Relaxed structures: amorphous Al83Lu12Si5 oxide

A learned potential made each cell by melting and quenching, and DFT then relaxed it at 0 K.

A cell of the glass, with its volume free (Al33Lu5O61Si2), relaxed in r2SCAN+rVV10:
101
Lattice="10.498 0 0 0 10.498 0 0 0 10.498" pbc="T T T"
O 7.387 5.893 0.058
O 8.37 9.554 0.07
Al 5.747 5.225 0.307
O 0.128 3.204 0.352
Lu 4.838 0.573 0.576
Lu 1.403 4.94 0.903
O 0.976 8.904 0.931
O 10.067 6.199 1.181
O 5.048 6.617 1.208
O 6.892 1.21 1.292
Si 7.574 10.178 1.289
O 0.935 1.121 1.451
O 5.948 3.838 1.468
Al 8.357 5.953 1.532
O 6.113 9.376 1.48
O 3.468 4.74 1.934
Al 0.457 7.529 1.864
O 3.331 10.329 1.92
Al 10.483 2.516 1.977
Al 1.619 10.115 2.006
O 4.141 2.166 2.231
Al 5.953 7.803 2.189
Al 7.447 2.811 2.295
O 8.987 1.921 2.438
Al 3.676 6.502 2.422
Si 4.621 3.681 2.452
O 8.311 4.47 2.474
O 1.967 6.833 2.461
O 7.605 7.263 2.585
O 8.453 9.906 2.624
O 0.786 3.793 2.878
O 10.182 7.912 3.348
Al 3.552 0.899 3.362
O 4.725 7.543 3.465
O 1.577 9.586 3.691
Al 8.542 8.362 3.831
Al 8.505 0.785 3.865
O 5.107 4.081 3.903
O 7.209 2.131 4.034
O 2.132 1.56 4.219
Al 1.537 3.205 4.374
Lu 9.433 5.045 4.374
O 4.679 0.331 4.474
Al 1.223 7.894 4.482
O 10.019 1.088 4.728
O 8.129 9.787 4.881
O 2.73 4.34 4.957
Al 0.944 0.07 5.114
O 0.568 6.259 5.084
O 8.547 7.031 5.213
O 2.831 7.192 5.163
Al 4.547 7.735 5.309
O 7.585 4.674 5.418
O 0.195 3.577 5.476
Al 4.441 4.325 5.523
Al 6.997 2.992 5.591
O 6.301 8.055 5.701
O 5.165 5.973 5.845
O 0.628 8.917 5.843
Al 2.076 5.745 5.87
Al 7.002 6.344 5.887
Al 4.553 0.244 6.16
Al 10.124 2.11 6.299
Al 7.262 9.406 6.317
O 5.409 3.13 6.415
O 4.101 9.054 6.521
O 8.325 2.28 6.556
O 0.953 0.945 6.701
O 6.207 0.243 6.843
Lu 9.979 7.518 7.022
O 3.557 4.845 7.234
O 3.468 1.055 7.256
O 1.342 5.973 7.482
O 8.393 9.014 7.575
O 6.845 6.125 7.719
Al 5.096 5.78 7.776
O 10.243 2.93 8.048
Al 1.913 0.515 8.151
Al 8.503 2.474 8.342
Al 0.394 4.563 8.293
O 9.517 5.647 8.343
O 4.038 7.091 8.339
Al 4.076 8.838 8.28
Lu 3.938 2.878 8.391
Al 6.327 0.523 8.585
Al 2.709 5.888 8.716
O 8.056 0.85 8.818
O 2.479 9.392 8.828
Al 7.913 5.357 8.906
O 10.353 8.377 8.939
Al 9.206 9.829 9.028
O 7.619 3.692 9.099
O 0.219 0.42 9.201
O 5.28 9.709 9.235
O 1.901 4.365 9.309
O 5.411 1.794 9.382
O 4.86 4.857 9.36
O 2.444 1.664 9.507
Al 1.347 8.393 9.765
O 2.018 6.786 10.117
Al 0.845 1.697 10.214

A cell of the glass, with its volume free (Al33Lu5O61Si2), relaxed in r2SCAN+rVV10:
101
Lattice="10.5692 0 0 0 10.5692 0 0 0 10.5692" pbc="T T T"
O 5.089 5.148 0.058
O 7.904 1.07 0.269
O 3.225 3.035 0.318
Al 8.532 5.499 0.306
O 7.39 7.044 0.298
Si 2.098 10.523 0.261
Al 3.374 4.776 0.377
O 10.226 4.753 0.396
O 1.13 7.238 0.542
Al 7.961 8.752 0.768
O 3.066 9.383 0.809
O 7.52 3.944 0.884
O 4.788 7.674 1.015
Al 4.908 9.639 1.045
O 1.932 1.095 1.397
Al 8.062 2.321 1.468
Al 5.907 4.396 1.473
O 9.55 8.607 1.493
Al 3.574 2.052 1.763
O 6.612 9.087 1.815
O 9.687 2.66 1.893
O 4.62 0.588 2.041
O 3.118 5.284 2.02
O 5.208 2.945 2.067
Al 10.096 4.381 2.103
Lu 2.679 7.544 2.103
O 8.889 5.646 2.285
O 6.162 5.792 2.525
Al 5.918 7.596 2.679
O 7.436 1.684 2.983
Lu 0.731 1.858 3.01
Al 10.07 9.053 3.101
Al 5.673 1.524 3.174
O 0.755 4.048 3.247
O 1.279 9.178 3.242
O 2.831 2.57 3.289
O 9.29 0.044 3.412
Al 7.648 5.713 3.536
O 4.513 8.275 3.477
Al 2.368 4.71 3.602
O 1.843 6.472 3.814
O 7.276 7.374 4.093
O 6.286 10.534 4.094
Si 7.885 0.459 4.186
O 9.814 7.934 4.499
O 7.697 4.432 4.645
O 5.436 2.437 4.718
Al 5.04 9.41 4.737
Al 2.019 9.962 4.674
O 3.659 10.51 4.775
O 1.083 0.9 4.883
Al 0.876 7.344 4.927
O 2.952 4.271 5.24
Lu 3.428 2.106 5.382
Al 6.899 3.138 5.417
O 7.995 1.64 5.457
Al 8.231 8.041 5.459
O 8.16 9.801 5.521
O 1.731 8.675 5.816
O 5.638 8.537 6.119
O 0.692 6.379 6.345
Al 0.758 1.351 6.57
O 0.653 3.092 6.739
Al 8.338 0.451 6.766
O 2.325 0.876 7.074
O 6.413 3.59 7.097
Lu 2.243 4.936 7.105
O 8.61 7.365 7.16
O 10.006 0.503 7.291
O 4.891 1.122 7.315
O 3.422 6.757 7.264
Al 2.199 8.084 7.426
Al 4.828 7.87 7.473
Al 10.241 6.748 7.739
Al 5.107 2.702 7.939
Al 3.608 0.207 8.038
O 3.572 9.061 8.019
O 3.443 3.256 8.084
O 7.581 0.467 8.27
Al 10.415 3.442 8.26
O 0.202 5.139 8.384
O 0.794 7.964 8.477
O 8.838 2.844 8.577
Al 7.355 3.719 8.663
O 6.007 7.402 8.728
Al 7.886 7.267 8.898
O 7.717 5.341 9.158
O 0.722 2.358 9.342
Lu 9.557 0.747 9.423
Al 2.452 2.506 9.405
O 6.102 2.598 9.391
O 2.894 0.752 9.605
Al 6.585 0.863 9.629
O 2.329 5.222 9.663
O 9.595 6.819 9.67
O 8.666 9.047 9.715
Al 0.723 5.828 10.065
O 5.455 10.236 10.066
Al 10.481 8.347 10.329
O 0.628 10.031 10.331
Al 5.66 6.796 10.363

A cell of the glass, with its volume free (Al33Lu5O61Si2), relaxed in r2SCAN+rVV10:
101
Lattice="10.446 0 0 0 10.446 0 0 0 10.446" pbc="T T T"
Al 9.123 0.949 0.052
O 0.237 10.428 0.103
O 8.491 5.346 0.253
Al 2.249 6.482 0.317
O 5.809 10.199 0.605
O 1.307 7.913 0.715
Al 7.119 3.998 0.979
Lu 3.053 1.805 1.202
Al 5.959 6.686 1.15
Si 1.063 9.449 1.186
O 8.224 0.226 1.345
O 2.544 10.115 1.327
O 0.506 4.49 1.378
O 5.645 4.94 1.513
O 4.515 7.619 1.549
Al 9.441 5.284 1.769
Al 6.348 0.787 1.922
O 6.944 2.458 1.911
O 2.716 5.936 1.936
O 7.117 7.3 2.244
O 8.122 4.446 2.483
O 0.094 9.371 2.507
O 4.706 1.255 2.689
O 3.218 3.529 2.765
Al 1.715 4.678 2.78
O 9.7 6.55 2.938
Al 8.85 10.178 2.937
Al 4.746 4.435 2.954
Al 3.615 7.068 2.97
O 9.598 1.287 3.409
O 7.024 0.078 3.462
O 1.888 1.292 3.473
Al 7.445 3.208 3.477
Al 8.123 7.062 3.578
O 0.653 3.564 3.717
O 2.776 8.321 3.809
Al 3.544 1.723 3.939
Si 0.484 1.974 3.968
O 4.652 5.987 3.993
Lu 0.623 7.811 4.028
O 5.787 3.584 4.088
O 1.659 5.832 4.212
O 8.776 8.675 4.253
Al 5.853 0.204 4.752
O 4.08 0.235 4.898
O 8.345 3.333 4.963
O 7.481 6.141 4.955
Al 2.949 9.389 5.177
O 3.657 2.734 5.389
Al 5.795 5.964 5.391
O 0.453 2.015 5.612
O 1.209 9.452 5.634
O 6.5 1.587 5.664
Lu 1.11 4.428 5.726
O 6.329 9.292 5.78
Al 8.136 9.252 5.838
Al 5.413 2.993 5.898
O 9.007 0.367 6.075
Al 8.224 1.95 6.09
Al 8.108 4.714 6.246
O 9.762 5.421 6.271
O 6.161 4.531 6.436
Al 0.43 0.426 6.492
O 3.615 8.693 6.633
O 5.518 6.874 6.915
Al 3.11 2.361 7.091
Al 5.317 8.62 7.103
O 8.448 8.364 7.223
O 1.594 6.24 7.343
O 1.897 1.159 7.429
O 8.319 3.107 7.379
O 2.429 3.917 7.384
O 4.82 2.392 7.57
Al 10.34 5.937 7.865
Lu 1.905 8.353 7.92
O 7.836 5.552 8.122
O 0.224 9.964 8.078
Al 6.009 5.787 8.276
Al 2.865 5.322 8.418
Al 9.211 9.033 8.637
O 4.594 4.824 8.7
O 5.623 9.211 8.693
O 10.197 4.451 8.779
O 9.994 7.281 8.907
Al 8.523 3.774 9
O 8.267 0.254 9.092
Al 1.397 0.639 9.116
Al 5.187 3.165 9.126
O 2.63 9.87 9.194
O 3.156 7.114 9.325
Al 8.195 6.721 9.571
O 6.841 3.563 9.694
O 6.319 6.636 9.85
Al 6.935 9.72 9.79
O 1.998 4.953 9.917
O 1.563 2.175 10.04
O 8.133 8.428 9.982
Al 0.645 3.708 10.142
O 9.372 2.674 10.248
O 4.489 2.266 10.361
Lu 4.095 9.054 10.408

A cell of the glass, with its volume free (Al34Lu4O61Si2), relaxed in r2SCAN+rVV10:
101
Lattice="10.4257 0 0 0 10.4257 0 0 0 10.4257" pbc="T T T"
O 7.072 5.536 0.028
Al 4.182 9.257 0.06
O 8.016 3.132 0.502
Al 0.197 5.358 0.488
O 3.169 2.644 0.626
O 0.343 3.507 0.635
O 9.339 6.743 0.677
Al 6.665 9.212 0.79
O 5.222 8.181 1.025
O 2.004 8.163 1.142
Al 1.612 2.537 1.343
O 1.016 0.914 1.421
O 3.547 10.207 1.448
Al 7.495 6.386 1.611
Lu 4.764 1.614 1.691
Lu 9.374 0.662 1.775
O 6.716 0.187 1.919
O 6.025 3.568 1.922
O 0.978 5.722 2.087
O 7.649 8.147 2.065
Al 1.856 9.913 2.055
Al 7.83 3.501 2.164
O 10.424 9.145 2.287
Al 0.943 7.457 2.512
O 6.014 6.237 2.637
O 8.303 5.119 2.656
O 3.612 5.43 2.768
Lu 4.321 7.594 2.829
O 1.628 3.071 3.039
Al 5.186 4.736 2.999
O 8.639 2.281 3.114
Al 9.018 8.485 3.102
Al 2.045 4.797 3.162
O 3.956 2.21 3.582
Al 6.698 10.127 3.617
O 9.873 7.127 3.702
O 2.19 8.045 3.687
O 1.863 0.194 3.814
O 8.429 9.813 4.058
Al 8.947 5.75 4.207
O 5.412 9.081 4.234
Al 2.289 1.89 4.323
O 6.548 1.209 4.464
O 5.521 4.316 4.661
Al 8.087 2.027 4.758
O 1.814 5.116 4.831
O 9.682 4.365 4.862
Al 1.812 9.238 4.964
O 7.709 6.224 5.408
Lu 4.993 2.282 5.525
Si 0.665 4.348 5.649
O 1.028 2.734 5.769
Al 6.721 4.805 5.791
O 0.233 9.22 5.791
O 3.074 1.468 5.871
O 8.856 1.181 6.046
O 7.464 3.222 5.973
Al 5.537 9.264 6.036
Al 8.917 9.815 5.983
O 7.343 8.858 6.249
O 3.132 9.176 6.244
O 5.18 0.316 6.926
Al 6.97 7.213 6.919
O 5.192 7.85 7.014
O 0.534 5 7.103
Al 3.226 0.358 7.203
O 6.18 5.6 7.247
Al 8.212 2.432 7.407
Al 1.063 2.2 7.51
O 4.733 3.197 7.471
Al 3.394 7.713 7.482
O 1.425 0.435 7.684
O 3.36 5.878 7.671
O 1.6 7.756 7.742
Al 0.579 9.231 7.683
O 9.259 9.647 7.772
Al 4.769 4.867 7.985
O 9.833 2.544 8.143
O 7.33 1.164 8.301
Al 1.816 5.138 8.251
O 8.177 6.853 8.437
O 2.142 3.337 8.49
O 7.477 3.886 8.561
Al 5.575 0.898 8.707
O 3.734 1.025 8.782
Al 8.531 0.127 9.063
Si 8.064 5.319 9.127
O 3.385 8.389 9.224
Al 3.764 2.795 9.326
O 9.543 4.816 9.517
O 0.27 8.676 9.522
O 4.732 4.458 9.683
Al 1.77 7.75 9.739
Al 9.174 7.876 9.741
O 1.473 5.975 9.798
Al 9.502 2.954 9.897
O 5.675 9.968 9.856
O 5.538 2.158 10.038
O 9.371 1.144 10.187
O 8.106 9.208 10.168
Al 6.308 3.738 10.295

A cell of the glass, with its volume free (Al33Lu5O61Si2), relaxed in r2SCAN+rVV10:
101
Lattice="10.4544 0 0 0 10.4544 0 0 0 10.4544" pbc="T T T"
Al 1.737 0.198 0.07
O 4.586 3.394 0.33
Al 10.185 8.919 0.34
O 7.953 4.42 0.407
Al 8.19 2.689 0.588
O 10.031 2.622 0.86
Lu 5.644 5.676 0.894
O 1.674 4.351 0.986
O 9.941 5.925 1.04
O 3.379 10.113 0.967
O 7.412 6.954 1.053
O 6.025 9.963 1.269
Lu 4.715 1.38 1.392
Al 3.268 3.868 1.467
O 1.157 0.601 1.768
O 6.883 2.202 1.767
Al 8.43 5.677 1.899
O 4.979 7.512 1.865
Al 0.951 5.676 1.986
O 10.13 8.751 2.05
Si 10.344 1.521 2.079
O 3.992 5.238 2.195
Al 7.262 0.297 2.438
O 8.927 0.855 2.409
O 1.999 7.028 2.431
O 3.313 2.495 2.54
Lu 1.921 9.213 2.609
Al 5.573 8.93 2.823
O 6.68 5.116 2.858
O 8.756 3.913 2.963
Al 3.675 6.818 3.002
Al 7.075 3.387 3.116
O 7.501 9.132 3.277
O 5.697 0.407 3.438
O 0.491 2.293 3.419
O 8.697 6.704 3.472
Al 9.175 8.427 3.456
O 0.707 4.965 3.704
O 3.919 8.714 3.661
Al 2.262 2.042 3.862
O 2.418 0.332 4.1
Al 10.018 3.648 4.132
Al 7.259 6.128 4.242
O 6.434 2.681 4.505
O 3.343 6.016 4.663
O 5.876 7.089 4.72
O 0.036 8.808 4.683
Al 5.871 1.009 5.137
O 2.473 3.363 5.051
Al 1.779 5.202 5.135
Al 3.641 9.949 5.107
O 4.183 1.367 5.685
O 9.457 3.199 5.716
Al 4.761 5.934 5.655
O 7.513 5.419 5.8
O 5.351 9.674 5.782
O 1.107 6.752 5.907
Si 1.046 8.382 5.912
O 2.542 8.966 6.038
Al 3.758 2.991 6.208
O 4.942 4.304 6.229
Al 6.087 8.181 6.215
O 6.997 1.201 6.442
Lu 7.155 3.336 6.526
O 1.105 4.541 6.753
O 7.727 7.946 6.843
O 4.938 7.049 7.024
Al 10.168 3.583 7.306
Al 8.095 6.144 7.306
O 0.529 8.812 7.444
Al 0.853 6.006 7.717
O 9.695 6.719 7.803
Al 9.216 8.596 7.83
O 8.646 4.38 7.915
O 8.771 10.304 7.885
O 3.515 2.907 8.001
O 2.248 6.866 8.314
Lu 6.696 0.638 8.424
O 6.198 2.918 8.402
O 0.097 2.348 8.518
Al 4.01 6.867 8.511
O 2.264 0.007 8.722
Al 2.073 8.676 8.724
Al 9.57 0.955 8.944
Al 3.227 1.423 8.887
Al 4.825 3.739 9.014
O 7.495 6.274 9.01
O 0.296 4.785 9.192
O 4.658 5.48 9.317
O 3.836 8.405 9.287
O 6.323 8.979 9.37
O 4.754 0.756 9.565
Al 8.999 5.264 9.573
O 9.034 8.35 9.652
O 8.103 1.556 9.759
Al 7.428 7.77 9.966
Al 0.868 3.305 10.109
O 10.375 0.144 10.212
O 2.188 2.032 10.223
Al 4.817 9.471 10.295
O 1.417 8.698 10.411

A cell of the glass, with its volume free (Al33Lu5O61Si2), relaxed in r2SCAN+rVV10:
101
Lattice="10.4803 0 0 0 10.4803 0 0 0 10.4803" pbc="T T T"
Al 8.555 3.029 0.012
O 9.116 4.834 0.017
O 5.539 1.203 0.111
O 1.743 8.534 0.147
O 6.993 3.851 0.412
Al 3.209 5.005 0.408
Al 0.537 7.352 0.413
O 10.139 2.584 0.719
Al 5.547 2.892 0.677
O 2.19 3.512 0.84
O 1.549 5.943 0.792
O 7.466 7.091 0.849
O 8 1.456 0.925
O 2.42 0.426 0.996
Al 7.76 5.37 1.033
Lu 4.428 9.886 0.978
O 9.84 10.116 1.729
O 4.04 5.192 1.93
O 4.958 8.004 1.925
O 6.636 10.092 1.924
Al 9.655 1.381 1.967
O 0.102 7.499 2.164
O 5.777 2.628 2.376
Al 1.73 3.185 2.494
Al 1.406 6.183 2.536
Al 6.961 1.239 2.605
Al 2.125 0.632 2.718
O 8.012 5.365 2.736
Lu 6.973 8.101 2.702
O 0.731 1.759 2.831
Al 4.385 6.626 2.813
Si 10.284 9.036 2.808
O 2.678 7.153 3.207
O 3.067 2.316 3.327
O 1.243 9.591 3.331
O 3.586 10.213 3.289
O 8.513 1.754 3.403
O 1.365 4.654 3.366
Al 4.785 2.411 3.779
O 5.819 6.374 3.928
O 9.078 8.77 3.852
O 5.879 0.988 4.137
Al 2.695 8.718 4.055
Al 7.36 5.459 4.319
Al 4.863 10.126 4.6
O 4.401 8.445 4.672
Al 8.545 2.615 4.964
O 4.653 3.5 5.109
O 7.248 3.824 5.061
Lu 2.622 4.327 5.22
O 8.744 6.359 5.202
O 6.851 8.407 5.269
Al 8.601 8.191 5.474
O 1.765 8.449 5.518
O 9.937 3.529 5.566
Al 5.306 7.249 5.649
O 3.66 6.192 5.691
Al 9.877 5.229 6.009
O 4.163 0.196 6.078
O 1.061 5.695 6.087
Al 5.832 4.095 6.259
O 6.419 5.821 6.336
Al 2.229 6.974 6.323
O 8.423 1.573 6.412
O 2.171 2.806 6.53
O 1.409 0.417 6.645
O 9.742 8.72 6.723
Al 2.951 1.26 6.791
Al 0.969 9.229 7.002
Lu 0.26 2.193 7.363
O 4.859 7.73 7.445
O 6.369 2.936 7.596
O 4.542 4.567 7.574
O 9.028 5.316 7.609
Al 7.509 6.216 7.678
Si 7.614 1.852 7.796
O 1.898 7.76 7.838
Lu 5.077 9.967 8.031
O 4.038 1.548 8.142
O 7.858 7.86 8.084
Al 4.824 6.16 8.357
O 7.005 0.535 8.483
Al 4.682 3.081 8.507
Al 9.386 8.698 8.634
O 0.386 9.689 8.734
O 8.733 2.498 8.787
O 0.679 4.043 8.853
Al 10.004 5.331 9.096
O 6.431 6.153 9.093
O 1.342 1.506 9.215
Al 2.78 7.941 9.31
O 3.347 9.639 9.267
O 10.096 7.088 9.443
O 3.581 6.373 9.621
Al 7.111 7.878 9.784
O 5.866 9.13 9.937
Al 1.684 10.348 9.896
O 8.367 9.284 10.011
O 4.406 3.747 10.107
Al 1.049 2.908 10.162
Al 7.121 0.085 10.421
